Relaxed structures from a DFT study of these cases:
- Ni on Al's site in Al3Nb (I4/mmm)
- Ni on Nb's site in Al3Nb (I4/mmm)

They can include metastable forms and reference structures, such as a clean host or a free molecule. Learned potentials proposed many of the starting structures, and made any amorphous part.

A periodic cell (Al191Nb64Ni, net moment 1 μB), relaxed in r2SCAN:
256
Lattice="0 0 -17.1583 0 -15.3384 8.5792 -15.3384 0 8.5792" pbc="T T T"
Al -0.008 -1.911 -15.02
Al 0 -7.67 -12.865
Al 0 -3.833 -12.873
Nb -1.917 -1.921 -12.868
Al -0.008 -9.593 -10.718
Al -1.917 -7.67 -10.722
Al -3.834 -5.751 -10.724
Al -0.001 -5.751 -10.724
Al -5.75 -3.832 -10.725
Al -1.917 -3.831 -10.726
Al -7.667 -1.915 -10.725
Al -3.833 -1.912 -10.729
Al -0.002 -1.912 -10.729
Al -9.585 0.001 -10.724
Al -1.917 0.001 -10.733
Al -1.917 -9.598 -8.579
Nb -3.835 -7.665 -8.579
Nb 0 -7.665 -8.579
Al -5.752 -5.751 -8.579
Al -1.917 -5.75 -8.579
Nb -7.669 -3.834 -8.579
Nb -3.835 -3.834 -8.579
Nb 0 -3.834 -8.579
Al -9.586 -1.917 -8.579
Al -5.749 -1.915 -8.579
Al -1.917 -1.915 -8.579
Nb -11.5 0 -8.579
Nb -7.669 0 -8.579
Nb -3.833 0.001 -8.579
Nb -0.001 0.001 -8.579
Al -1.917 -15.304 -6.496
Al -3.801 -13.421 -6.496
Al -0.034 -13.421 -6.496
Al -1.917 -11.538 -6.496
Al -5.746 -11.511 -6.441
Al -7.667 -9.589 -6.434
Al -3.827 -9.593 -6.441
Al -0.008 -9.593 -6.441
Al -9.586 -7.67 -6.434
Al -5.75 -7.671 -6.434
Al -1.917 -7.67 -6.436
Al -11.505 -5.752 -6.434
Al -7.668 -5.752 -6.434
Al -3.834 -5.751 -6.435
Al -0.001 -5.751 -6.435
Al -13.423 -3.833 -6.434
Al -9.586 -3.834 -6.434
Al -5.75 -3.832 -6.434
Al -1.917 -3.831 -6.432
Al -11.506 -1.915 -6.434
Al -7.667 -1.915 -6.434
Al -3.833 -1.912 -6.43
Al -0.002 -1.912 -6.43
Al -9.585 0.001 -6.435
Al -1.917 0.001 -6.425
Al -3.828 -15.331 -4.328
Al -0.007 -15.331 -4.328
Nb -5.755 -13.421 -4.289
Nb -1.917 -13.421 -4.3
Al -11.505 -11.504 -4.286
Al -7.668 -11.504 -4.293
Al -3.828 -11.511 -4.328
Al -0.007 -11.511 -4.328
Nb -9.586 -9.586 -4.29
Nb -5.751 -9.587 -4.29
Nb -1.917 -9.583 -4.289
Al -11.504 -7.67 -4.289
Al -7.669 -7.67 -4.291
Al -3.834 -7.67 -4.293
Al 0 -7.67 -4.293
Nb -13.421 -5.752 -4.29
Nb -9.586 -5.752 -4.29
Nb -5.752 -5.752 -4.29
Nb -1.917 -5.752 -4.29
Al -11.504 -3.834 -4.291
Al -7.669 -3.834 -4.289
Al -3.834 -3.833 -4.286
Al 0 -3.833 -4.286
Nb -13.422 -1.917 -4.29
Nb -9.586 -1.918 -4.29
Nb -5.751 -1.917 -4.289
Nb -1.917 -1.921 -4.29
Al -11.505 0 -4.293
Al -7.668 0 -4.286
Al -3.834 -13.421 -2.154
Al -0.001 -13.421 -2.154
Al -1.917 -11.505 -2.154
Al -5.747 -15.336 -2.149
Al -11.505 -13.421 -2.143
Al -7.666 -13.421 -2.147
Al -13.427 -11.511 -2.138
Al -9.585 -11.505 -2.145
Al -5.747 -11.506 -2.149
Al -11.506 -9.589 -2.145
Al -7.667 -9.588 -2.146
Al -3.833 -9.591 -2.149
Al -0.002 -9.591 -2.149
Al -13.423 -7.671 -2.145
Al -9.586 -7.67 -2.145
Al -5.75 -7.671 -2.146
Al -1.917 -7.673 -2.147
Al -11.505 -5.752 -2.145
Al -7.668 -5.752 -2.145
Al -3.834 -5.753 -2.145
Al -0.001 -5.753 -2.145
Al -13.423 -3.832 -2.146
Al -9.586 -3.834 -2.145
Al -5.75 -3.833 -2.145
Al -1.917 -3.834 -2.143
Al -11.506 -1.915 -2.146
Al -7.667 -1.915 -2.145
Al -3.827 -1.911 -2.138
Al -0.008 -1.911 -2.138
Al -9.588 0.001 -2.145
Al -13.432 -13.421 0
Al -9.585 -13.421 0
Al -5.749 -13.421 0
Al -1.917 -13.421 0
Nb -15.323 -11.489 0
Nb -11.5 -11.504 0
Nb -7.669 -11.504 0
Nb -3.833 -11.505 0
Nb -0.001 -11.505 0
Al -13.42 -9.586 0
Al -9.586 -9.587 0
Al -5.749 -9.589 0
Al -1.917 -9.589 0
Nb -11.503 -7.668 0
Nb -7.669 -7.67 0
Nb -3.835 -7.67 0
Nb 0 -7.67 0
Al -13.421 -5.751 0
Al -9.586 -5.752 0
Al -5.752 -5.753 0
Al -1.917 -5.753 0
Nb -11.504 -3.834 0
Nb -7.67 -3.836 0
Nb -3.835 -3.838 0
Nb 0 -3.838 0
Al -13.424 -1.915 0
Al -9.587 -1.917 0
Al -5.753 -1.918 0
Al -1.917 -1.906 0
Nb -11.504 0 0
Nb -7.673 0 0
Nb -3.85 -0.015 0
Al -13.427 -15.331 2.138
Al -5.747 -15.336 2.149
Al -11.505 -13.421 2.143
Al -7.666 -13.421 2.147
Al -13.427 -11.511 2.138
Al -9.585 -11.505 2.145
Al -5.747 -11.506 2.149
Al -11.506 -9.589 2.145
Al -7.667 -9.588 2.146
Al -3.833 -9.591 2.149
Al -0.002 -9.591 2.149
Al -13.423 -7.671 2.145
Al -9.586 -7.67 2.145
Al -5.75 -7.671 2.146
Al -1.917 -7.673 2.147
Al -11.505 -5.752 2.145
Al -7.668 -5.752 2.145
Al -3.834 -5.753 2.145
Al -0.001 -5.753 2.145
Al -13.423 -3.832 2.146
Al -9.586 -3.834 2.145
Al -5.75 -3.833 2.145
Al -1.917 -3.834 2.143
Al -11.506 -1.915 2.146
Al -7.667 -1.915 2.145
Al -3.827 -1.911 2.138
Al -9.588 0.001 2.145
Al -3.834 -13.421 2.154
Al -0.001 -13.421 2.154
Al -1.917 -11.505 2.154
Al -3.828 -15.331 4.328
Al -0.007 -15.331 4.328
Nb -13.418 -13.421 4.29
Nb -9.586 -13.421 4.29
Nb -5.755 -13.421 4.289
Nb -1.917 -13.421 4.3
Al -11.505 -11.504 4.286
Al -7.668 -11.504 4.293
Al -3.828 -11.511 4.328
Al -0.007 -11.511 4.328
Nb -13.422 -9.587 4.289
Nb -9.586 -9.586 4.29
Nb -5.751 -9.587 4.29
Nb -1.917 -9.583 4.289
Al -11.504 -7.67 4.289
Al -7.669 -7.67 4.291
Al -3.834 -7.67 4.293
Nb -13.421 -5.752 4.29
Nb -9.586 -5.752 4.29
Nb -5.752 -5.752 4.29
Nb -1.917 -5.752 4.29
Al -11.504 -3.834 4.291
Al -7.669 -3.834 4.289
Al -3.834 -3.833 4.286
Nb -13.422 -1.917 4.29
Nb -9.586 -1.918 4.29
Nb -5.751 -1.917 4.289
Al -11.505 0 4.293
Al -7.668 0 4.286
Al -13.426 -15.336 6.43
Al -5.746 -15.331 6.441
Al -11.507 -13.421 6.432
Al -7.668 -13.421 6.436
Al -13.426 -11.506 6.43
Al -9.588 -11.505 6.435
Al -5.746 -11.511 6.441
Al -11.506 -9.588 6.434
Al -7.667 -9.589 6.434
Al -3.827 -9.593 6.441
Al -13.423 -7.671 6.434
Al -9.586 -7.67 6.434
Al -5.75 -7.671 6.434
Al -11.505 -5.752 6.434
Al -7.668 -5.752 6.434
Al -13.423 -3.833 6.434
Al -9.586 -3.834 6.434
Al -11.506 -1.915 6.434
Al -1.917 -15.304 6.496
Al -3.801 -13.421 6.496
Al -0.034 -13.421 6.496
Al -1.917 -11.538 6.496
Al -13.424 -13.421 8.579
Al -9.588 -13.421 8.579
Al -5.741 -13.421 8.579
Ni -1.917 -13.421 8.579
Nb -11.504 -11.504 8.579
Nb -7.673 -11.504 8.579
Nb -3.85 -11.489 8.579
Al -13.424 -9.589 8.579
Al -9.587 -9.587 8.579
Al -5.753 -9.586 8.579
Nb -11.504 -7.67 8.579
Nb -7.67 -7.668 8.579
Al -13.421 -5.753 8.579
Al -9.586 -5.752 8.579
Nb -11.503 -3.836 8.579
Al -13.42 -1.918 8.579
Nb -15.323 -0.015 8.579
Al -13.426 -15.336 10.729
Al -5.746 -15.331 10.718
Al -11.507 -13.421 10.726
Al -7.668 -13.421 10.722
Al -13.426 -11.506 10.729
Al -9.588 -11.505 10.724
Al -11.506 -9.588 10.725
Al -13.423 -7.671 10.725
Nb -13.418 -13.421 12.868
Nb -9.586 -13.421 12.869
Nb -13.422 -9.587 12.869
Al -13.427 -15.331 15.02

A periodic cell (Al191Nb64Ni), relaxed in r2SCAN:
256
Lattice="0 0 -17.1583 0 -15.3384 8.5792 -15.3384 0 8.5792" pbc="T T T"
Nb 0 -0.044 -17.122
Al 0 -1.919 -15.008
Al 0 -3.835 -12.87
Nb -1.92 -1.922 -12.862
Al -3.831 0.001 -12.879
Al 0 0 -12.877
Al 0 -9.584 -10.717
Al -1.917 -7.671 -10.724
Al -3.833 -5.753 -10.722
Al 0 -5.753 -10.722
Al -5.752 -3.834 -10.724
Al -1.917 -3.833 -10.722
Al -7.67 -1.916 -10.725
Al -3.833 -1.916 -10.724
Al 0 -1.916 -10.721
Al -9.588 0.001 -10.724
Al -5.75 0.001 -10.726
Al -1.917 0.001 -10.724
Al -1.917 -9.591 -8.59
Nb -3.833 -7.67 -8.579
Nb 0 -7.663 -8.574
Al -5.751 -5.752 -8.579
Al -1.917 -5.751 -8.577
Nb -7.671 -3.833 -8.58
Nb -3.835 -3.834 -8.578
Nb 0 -3.834 -8.578
Al -9.595 -1.912 -8.586
Al -5.753 -1.917 -8.579
Al -1.916 -1.914 -8.569
Nb -7.671 0 -8.581
Nb -3.839 -0.002 -8.586
Nb 0 0.001 -8.579
Nb 0 -11.46 -8.543
Al -3.814 -13.421 -6.453
Al 0 -13.421 -6.45
Al -1.908 -15.333 -6.447
Al -5.745 -11.509 -6.438
Al -1.908 -11.51 -6.447
Al -7.666 -9.589 -6.436
Al -3.829 -9.59 -6.436
Al 0 -9.585 -6.428
Al -9.588 -7.673 -6.434
Al -5.749 -7.671 -6.435
Al -1.917 -7.669 -6.433
Al -11.506 -5.755 -6.433
Al -7.669 -5.752 -6.434
Al -3.832 -5.749 -6.433
Al 0 -5.749 -6.432
Al -13.421 -3.834 -6.433
Al -9.59 -3.833 -6.435
Al -5.75 -3.831 -6.434
Al -1.912 -3.828 -6.431
Al -11.51 -1.913 -6.436
Al -7.673 -1.915 -6.436
Al -3.831 -1.911 -6.433
Al 0 -1.897 -6.415
Al -5.752 0 -6.436
Nb -5.752 -13.421 -4.291
Nb -1.917 -13.421 -4.29
Al -11.509 -11.504 -4.279
Al -7.668 -11.504 -4.291
Al -3.831 -11.505 -4.3
Al 0 -11.504 -4.298
Nb -9.587 -9.588 -4.29
Nb -5.752 -9.586 -4.291
Nb -1.92 -9.582 -4.283
Al -11.509 -7.677 -4.283
Al -7.67 -7.67 -4.289
Al -3.834 -7.668 -4.289
Al 0 -7.668 -4.291
Nb -13.421 -5.754 -4.288
Nb -9.588 -5.754 -4.289
Nb -5.751 -5.75 -4.289
Nb -1.917 -5.75 -4.288
Al -11.504 -3.836 -4.289
Al -7.669 -3.834 -4.289
Al -3.829 -3.826 -4.283
Al 0 -3.827 -4.287
Nb -13.419 -1.922 -4.283
Nb -9.587 -1.918 -4.291
Nb -5.751 -1.916 -4.29
Nb -1.908 -1.909 -4.289
Al -11.507 0.001 -4.3
Al -7.67 0.001 -4.291
Al -3.83 0 -4.279
Al -11.502 -13.421 -2.152
Al -7.67 -13.421 -2.147
Al -3.833 -13.421 -2.148
Al 0 -13.421 -2.145
Al -13.509 -11.591 -2.145
Al -9.588 -11.504 -2.145
Al -5.75 -11.504 -2.147
Al -1.917 -11.504 -2.145
Al -11.536 -9.619 -2.145
Al -7.67 -9.588 -2.146
Al -3.833 -9.588 -2.145
Al 0 -9.588 -2.142
Al -13.422 -7.671 -2.145
Al -9.597 -7.679 -2.145
Al -5.752 -7.67 -2.145
Al -1.917 -7.671 -2.142
Al -11.505 -5.753 -2.143
Al -7.669 -5.752 -2.145
Al -3.833 -5.751 -2.143
Al 0 -5.751 -2.142
Al -13.422 -3.833 -2.142
Al -9.587 -3.834 -2.145
Al -5.742 -3.824 -2.145
Al -1.917 -3.833 -2.145
Al -11.505 -1.916 -2.145
Al -7.668 -1.916 -2.146
Al -3.802 -1.885 -2.145
Al 0 -1.92 -2.138
Al -13.422 0.001 -2.145
Al -9.588 0.001 -2.147
Al -5.75 0.001 -2.145
Al -13.504 -13.421 -0.148
Nb -11.512 -15.329 -0.001
Al -9.594 -13.421 -0.003
Al -5.753 -13.421 0.001
Al -1.917 -13.421 0.008
Nb -11.512 -11.513 -0.001
Nb -7.671 -11.504 -0.002
Nb -3.839 -11.501 -0.006
Nb 0 -11.504 0
Al -13.421 -9.591 -0.011
Al -9.595 -9.592 -0.007
Al -5.753 -9.587 0
Al -1.916 -9.59 0.011
Nb -11.505 -7.67 0
Nb -7.671 -7.67 0
Nb -3.835 -7.669 0.001
Nb 0 -7.67 0.002
Al -13.422 -5.751 0.002
Al -9.587 -5.752 0
Al -5.751 -5.752 0
Al -1.917 -5.753 0.002
Nb -11.503 -3.834 0.001
Nb -7.667 -3.833 0
Nb -3.833 -3.834 0
Nb 0 -3.84 0.005
Al -13.422 -1.914 0.011
Al -9.585 -1.917 0
Al -5.744 -1.912 -0.007
Al -1.917 -1.912 -0.011
Nb -11.499 -0.002 -0.006
Nb -7.667 0 -0.002
Al -13.43 -15.333 2.132
Al -9.594 -15.333 2.142
Al -11.524 -13.421 2.126
Al -7.672 -13.421 2.142
Al -3.836 -13.421 2.139
Al -13.43 -11.51 2.132
Al -9.594 -11.509 2.142
Al -5.752 -11.504 2.143
Al -11.51 -9.59 2.143
Al -7.673 -9.589 2.143
Al -3.831 -9.593 2.147
Al -13.421 -7.669 2.147
Al -9.59 -7.671 2.144
Al -5.75 -7.673 2.146
Al -1.912 -7.676 2.148
Al -7.669 -5.752 2.145
Al -3.832 -5.755 2.146
Al 0 -5.754 2.148
Al -11.506 -5.749 2.146
Al -13.427 -3.828 2.148
Al -9.588 -3.831 2.146
Al -5.749 -3.833 2.144
Al -1.917 -3.834 2.147
Al -11.508 -1.911 2.147
Al -7.666 -1.915 2.143
Al -3.829 -1.913 2.143
Al -9.587 0 2.143
Al -1.911 -15.329 2.157
Al 0 -13.421 2.161
Al -1.911 -11.513 2.157
Al 0 -9.607 2.164
Nb -13.422 -13.421 4.289
Nb -9.587 -13.421 4.288
Nb -5.758 -13.421 4.285
Nb -1.961 -13.421 4.254
Al -11.507 -11.505 4.279
Al -7.67 -11.504 4.288
Al -3.83 -11.504 4.301
Nb -13.419 -9.582 4.296
Nb -9.587 -9.586 4.288
Nb -5.751 -9.588 4.289
Nb -1.908 -9.595 4.291
Al -11.504 -7.668 4.29
Al -7.669 -7.67 4.29
Al -3.829 -7.677 4.297
Al 0 -7.677 4.292
Nb -5.751 -5.754 4.29
Nb -1.917 -5.754 4.292
Nb -13.421 -5.75 4.292
Nb -9.588 -5.75 4.29
Al -11.509 -3.826 4.297
Al -7.67 -3.834 4.29
Al -3.834 -3.836 4.29
Nb -13.431 -1.909 4.291
Nb -9.587 -1.916 4.289
Nb -5.752 -1.918 4.288
Al -11.509 0 4.301
Al -7.668 0.001 4.288
Al 0 -15.256 4.437
Al 0 -11.586 4.437
Al -1.83 -15.251 6.434
Al -11.506 -13.421 6.431
Al -7.669 -13.421 6.432
Al -3.837 -13.421 6.427
Ni 0 -13.421 6.434
Al -1.83 -11.591 6.434
Al -13.422 -11.504 6.434
Al -9.588 -11.504 6.432
Al -5.75 -11.504 6.434
Al -11.505 -9.588 6.434
Al -7.668 -9.588 6.433
Al -3.802 -9.619 6.434
Al -13.422 -7.671 6.437
Al -9.587 -7.67 6.434
Al -5.742 -7.679 6.434
Al -11.505 -5.751 6.436
Al -7.669 -5.752 6.434
Al -13.422 -3.833 6.434
Al -9.597 -3.824 6.434
Al -11.536 -1.885 6.434
Al -1.835 -13.421 8.431
Nb -3.826 -15.329 8.578
Al -13.421 -13.421 8.587
Al -9.586 -13.421 8.58
Al -5.745 -13.421 8.576
Nb -11.499 -11.501 8.573
Nb -7.667 -11.504 8.577
Nb -3.826 -11.513 8.578
Al -13.422 -9.59 8.59
Al -9.585 -9.587 8.579
Al -5.744 -9.592 8.572
Nb -11.503 -7.669 8.58
Nb -7.667 -7.67 8.579
Al -13.422 -5.753 8.581
Al -9.587 -5.752 8.579
Nb -11.505 -3.834 8.58
Al -13.421 -1.912 8.568
Al -13.427 -15.329 10.736
Al -5.745 -15.333 10.721
Al -11.502 -13.421 10.718
Al -7.667 -13.421 10.721
Al -13.427 -11.513 10.736
Al -9.587 -11.504 10.722
Al -11.508 -9.593 10.726
Al -13.427 -7.676 10.727
Nb -13.377 -13.421 12.833
Nb -9.581 -13.421 12.864
Nb -13.431 -9.595 12.87
Al -13.509 -15.251 15.014

A periodic cell (Al192Nb63Ni), relaxed in r2SCAN:
256
Lattice="0 0 -17.1583 0 -15.3384 8.5792 -15.3384 0 8.5792" pbc="T T T"
Al 0 -1.927 -15.033
Al -1.927 0 -15.033
Al 0 -3.839 -12.876
Nb -1.906 -1.906 -12.898
Al -3.839 0 -12.876
Al 0 0 -12.911
Al 0 -9.587 -10.728
Al -1.919 -7.669 -10.725
Al -3.834 -5.751 -10.726
Al 0 -5.753 -10.725
Al -5.751 -3.834 -10.726
Al -1.915 -3.836 -10.727
Al -7.669 -1.919 -10.725
Al -3.836 -1.915 -10.727
Al 0 -1.914 -10.73
Al -9.587 0 -10.728
Al -5.753 0 -10.725
Al -1.914 0 -10.73
Nb 0 -11.485 -8.579
Al -1.923 -9.583 -8.579
Nb -3.835 -7.667 -8.579
Nb 0 -7.674 -8.579
Al -5.75 -5.75 -8.579
Al -1.916 -5.753 -8.579
Nb -7.667 -3.835 -8.579
Nb -3.83 -3.83 -8.579
Nb 0 -3.83 -8.579
Al -9.583 -1.923 -8.579
Al -5.753 -1.916 -8.579
Al -1.916 -1.916 -8.579
Nb -11.485 0 -8.579
Nb -7.674 0 -8.579
Nb -3.83 0 -8.579
Nb 0 0 -8.579
Al -3.836 -13.419 -6.452
Al 0 -13.411 -6.454
Al -1.92 -11.503 -6.452
Al -13.419 -3.836 -6.452
Al -11.503 -1.92 -6.452
Al -13.411 0 -6.454
Al -5.753 -11.503 -6.436
Al -7.67 -9.586 -6.435
Al -3.835 -9.585 -6.436
Al 0 -9.587 -6.431
Al -9.586 -7.67 -6.435
Al -5.752 -7.669 -6.435
Al -1.919 -7.669 -6.434
Al -11.503 -5.753 -6.436
Al -7.669 -5.752 -6.435
Al -3.834 -5.751 -6.433
Al 0 -5.753 -6.433
Al -9.585 -3.835 -6.436
Al -5.751 -3.834 -6.433
Al -1.915 -3.836 -6.432
Al -7.669 -1.919 -6.434
Al -3.836 -1.915 -6.432
Al 0 -1.914 -6.428
Al -9.587 0 -6.431
Al -5.753 0 -6.433
Al -1.914 0 -6.428
Nb -5.752 -13.421 -4.289
Nb -1.906 -13.433 -4.319
Al -11.509 -11.509 -4.28
Al -7.669 -11.503 -4.29
Al -3.829 -11.509 -4.299
Al 0 -11.5 -4.297
Nb -9.589 -9.589 -4.288
Nb -5.75 -9.589 -4.291
Nb -1.918 -9.587 -4.289
Al -11.503 -7.669 -4.29
Al -7.669 -7.669 -4.29
Al -3.835 -7.669 -4.29
Al 0 -7.669 -4.29
Nb -13.421 -5.752 -4.289
Nb -1.918 -5.752 -4.29
Nb -9.589 -5.75 -4.291
Nb -5.75 -5.75 -4.288
Al -11.509 -3.829 -4.299
Al -7.669 -3.835 -4.29
Al -3.829 -3.829 -4.28
Al 0 -3.839 -4.283
Nb -13.433 -1.906 -4.319
Nb -9.587 -1.918 -4.289
Nb -5.752 -1.918 -4.29
Nb -1.906 -1.906 -4.26
Al -11.5 0 -4.297
Al -7.669 0 -4.29
Al -3.839 0 -4.283
Al 0 0 -4.247
Al 0 -13.424 -2.151
Al -13.424 0 -2.151
Al -11.503 -13.419 -2.127
Al -7.669 -13.42 -2.145
Al -3.836 -13.423 -2.148
Al -13.419 -11.503 -2.127
Al -9.585 -11.503 -2.143
Al -5.751 -11.504 -2.146
Al -1.915 -11.503 -2.148
Al -11.503 -9.585 -2.143
Al -7.669 -9.586 -2.144
Al -3.834 -9.588 -2.146
Al 0 -9.585 -2.146
Al -13.42 -7.669 -2.145
Al -9.586 -7.669 -2.144
Al -5.752 -7.67 -2.144
Al -1.919 -7.669 -2.145
Al -11.504 -5.751 -2.146
Al -7.67 -5.752 -2.144
Al -3.835 -5.753 -2.143
Al 0 -5.752 -2.148
Al -13.423 -3.836 -2.148
Al -9.588 -3.834 -2.146
Al -5.753 -3.835 -2.143
Al -1.92 -3.836 -2.127
Al -11.503 -1.915 -2.148
Al -7.669 -1.919 -2.145
Al -3.836 -1.92 -2.127
Al 0 -1.927 -2.125
Al -9.585 0 -2.146
Al -5.752 0 -2.148
Al -1.927 0 -2.125
Al -13.487 -13.487 0
Al -9.583 -13.415 0
Al -5.753 -13.422 0
Al -1.916 -13.422 0
Nb -11.509 -11.509 0
Nb -7.667 -11.504 0
Nb -3.83 -11.508 0
Nb 0 -11.508 0
Al -13.415 -9.583 0
Al -9.589 -9.589 0
Al -5.75 -9.588 0
Al -1.916 -9.586 0
Nb -11.504 -7.667 0
Nb -7.669 -7.669 0
Nb -3.835 -7.672 0
Nb 0 -7.664 0
Al -13.422 -5.753 0
Al -9.588 -5.75 0
Al -1.923 -5.756 0
Al -5.75 -5.75 0
Nb 0 -3.854 0
Nb -11.508 -3.83 0
Nb -7.672 -3.835 0
Nb -3.829 -3.829 0
Al -13.422 -1.916 0
Al -9.586 -1.916 0
Al -5.756 -1.923 0
Al -1.852 -1.852 0
Nb -11.508 0 0
Nb -7.664 0 0
Nb -3.854 0 0
Ni -0.002 -0.002 0
Al -11.503 -13.419 2.127
Al -7.669 -13.42 2.145
Al -3.836 -13.423 2.148
Al -13.419 -11.503 2.127
Al -9.585 -11.503 2.143
Al -5.751 -11.504 2.146
Al -1.915 -11.503 2.148
Al -11.503 -9.585 2.143
Al -7.669 -9.586 2.144
Al -3.834 -9.588 2.146
Al 0 -9.585 2.146
Al -13.42 -7.669 2.145
Al -9.586 -7.669 2.144
Al -5.752 -7.67 2.144
Al -1.919 -7.669 2.145
Al -11.504 -5.751 2.146
Al -7.67 -5.752 2.144
Al -3.835 -5.753 2.143
Al 0 -5.752 2.148
Al -13.423 -3.836 2.148
Al -9.588 -3.834 2.146
Al -5.753 -3.835 2.143
Al -1.92 -3.836 2.127
Al -11.503 -1.915 2.148
Al -7.669 -1.919 2.145
Al -3.836 -1.92 2.127
Al -9.585 0 2.146
Al -5.752 0 2.148
Al 0 -13.424 2.151
Al -13.424 0 2.151
Nb -13.433 -13.433 4.26
Nb -9.587 -13.421 4.29
Nb -5.752 -13.421 4.289
Nb -1.906 -13.433 4.319
Al -11.509 -11.509 4.28
Al -7.669 -11.503 4.29
Al -3.829 -11.509 4.299
Al 0 -11.5 4.297
Nb -13.421 -9.587 4.29
Nb -9.589 -9.589 4.288
Nb -5.75 -9.589 4.291
Nb -1.918 -9.587 4.289
Al -11.503 -7.669 4.29
Al -7.669 -7.669 4.29
Al -3.835 -7.669 4.29
Al 0 -7.669 4.29
Nb -13.421 -5.752 4.289
Nb -1.918 -5.752 4.29
Nb -9.589 -5.75 4.291
Nb -5.75 -5.75 4.288
Al -11.509 -3.829 4.299
Al -7.669 -3.835 4.29
Al -3.829 -3.829 4.28
Nb -13.433 -1.906 4.319
Nb -9.587 -1.918 4.289
Nb -5.752 -1.918 4.29
Al -11.5 0 4.297
Al -7.669 0 4.29
Al -11.503 -13.423 6.432
Al -7.669 -13.42 6.434
Al -13.423 -11.503 6.432
Al -9.588 -11.504 6.433
Al -5.753 -11.503 6.436
Al -11.504 -9.588 6.433
Al -7.67 -9.586 6.435
Al -3.835 -9.585 6.436
Al -13.42 -7.669 6.434
Al -9.586 -7.67 6.435
Al -5.752 -7.669 6.435
Al -11.503 -5.753 6.436
Al -7.669 -5.752 6.435
Al -9.585 -3.835 6.436
Al -3.836 -13.419 6.452
Al 0 -13.411 6.454
Al -1.92 -11.503 6.452
Al -13.419 -3.836 6.452
Al -11.503 -1.92 6.452
Al -13.411 0 6.454
Al -1.851 -13.487 8.579
Al -13.422 -13.422 8.579
Al -9.586 -13.422 8.579
Al -5.756 -13.415 8.579
Nb -11.508 -11.508 8.579
Nb -7.672 -11.504 8.579
Nb -3.829 -11.509 8.579
Al -13.422 -9.586 8.579
Al -9.588 -9.588 8.579
Al -5.75 -9.589 8.579
Nb -11.504 -7.672 8.579
Nb -7.669 -7.669 8.579
Al -13.415 -5.756 8.579
Al -9.589 -5.75 8.579
Nb -11.509 -3.829 8.579
Al -13.487 -1.851 8.579
Al -11.503 -13.423 10.727
Al -7.669 -13.42 10.725
Al -13.423 -11.503 10.727
Al -9.588 -11.504 10.726
Al -11.504 -9.588 10.726
Al -13.42 -7.669 10.725
Nb -13.433 -13.433 12.898
Nb -9.587 -13.421 12.868
Nb -13.421 -9.587 12.868
